Relaxed crystal structures

La2SnO (I-42d), relaxed in r2SCAN:
{"group": "I-42d", "cell": {"a": 7.325, "c": 8.225}, "sites": [["O", "4a", 0, 0, 0], ["Sn", "4b", 0, 0, 0.5], ["La", "8d", 0.1565, 0.25, 0.125]]}

Ac2SnO (Cmcm), relaxed in r2SCAN:
{"group": "Cmcm", "cell": {"a": 4.531, "b": 14.636, "c": 7.443}, "sites": [["Ac", "4a", 0, 0, 0], ["Ac", "4c", 0, 0.3056, 0.25], ["Sn", "4c", 0, 0.624, 0.25], ["O", "4c", 0, 0.8852, 0.25]]}

La2SnO (P3121), relaxed in r2SCAN:
{"group": "P3_121", "cell": {"a": 7.134, "c": 8.229}, "sites": [["O", "3a", 0.4301, 0, "1/3"], ["Sn", "3b", 0.3594, 0, "5/6"], ["La", "6c", 0.4203, 0.2902, 0.2065]]}

Sc2SnO (P3121), relaxed in r2SCAN:
{"group": "P3_121", "cell": {"a": 6.258, "c": 7.39}, "sites": [["O", "3a", 0.412, 0, "1/3"], ["Sn", "3b", 0.3532, 0, "5/6"], ["Sc", "6c", 0.4462, 0.2965, 0.191]]}

Ac2SnO (P3121), relaxed in r2SCAN:
{"group": "P3_121", "cell": {"a": 7.427, "c": 8.459}, "sites": [["O", "3a", 0.4319, 0, "1/3"], ["Sn", "3b", 0.3567, 0, "5/6"], ["Ac", "6c", 0.4177, 0.2906, 0.2088]]}

La2SnO (C2/c), relaxed in HSEsol:
{"group": "C2/c", "cell": {"a": 7.477, "b": 11.483, "c": 5.56, "beta": 113.24}, "sites": [["O", "4e", 0, 0.9991, 0.25], ["Sn", "4e", 0, 0.3599, 0.25], ["La", "8f", 0.2013, 0.1099, 0.1257]]}

Lu2SnO (Cmcm), relaxed in HSEsol:
{"group": "Cmcm", "cell": {"a": 3.602, "b": 14.246, "c": 6.575}, "sites": [["Lu", "4a", 0, 0, 0], ["Lu", "4c", 0, 0.3157, 0.25], ["Sn", "4c", 0, 0.6373, 0.25], ["O", "4c", 0, 0.8999, 0.25]]}

Sr2SnO (Cmcm), relaxed in HSEsol:
{"group": "Cmcm", "cell": {"a": 5.183, "b": 18.172, "c": 4.333}, "sites": [["Sr", "4c", 0, 0.7742, 0.25], ["Sr", "4c", 0, 0.4158, 0.25], ["Sn", "4c", 0, 0.054, 0.25], ["O", "4c", 0, 0.2863, 0.25]]}

Ru2HfSn (Fm-3m), relaxed in r2SCANh:
{"group": "Fm-3m", "cell": {"a": 6.387}, "sites": [["Hf", "4a", 0, 0, 0], ["Sn", "4b", 0.5, 0.5, 0.5], ["Ru", "8c", 0.25, 0.25, 0.25]]}

La2SnO (P21/c), relaxed in r2SCAN:
{"group": "P2_1/c", "cell": {"a": 7.003, "b": 9.951, "c": 7.163, "beta": 112.73}, "sites": [["Sn", "4e", 0.3079, 0.5903, 0.1548], ["O", "4e", 0.1002, 0.1285, 0.0834], ["La", "4e", 0.2599, 0.5883, 0.5913], ["La", "4e", 0.208, 0.1969, 0.4217]]}
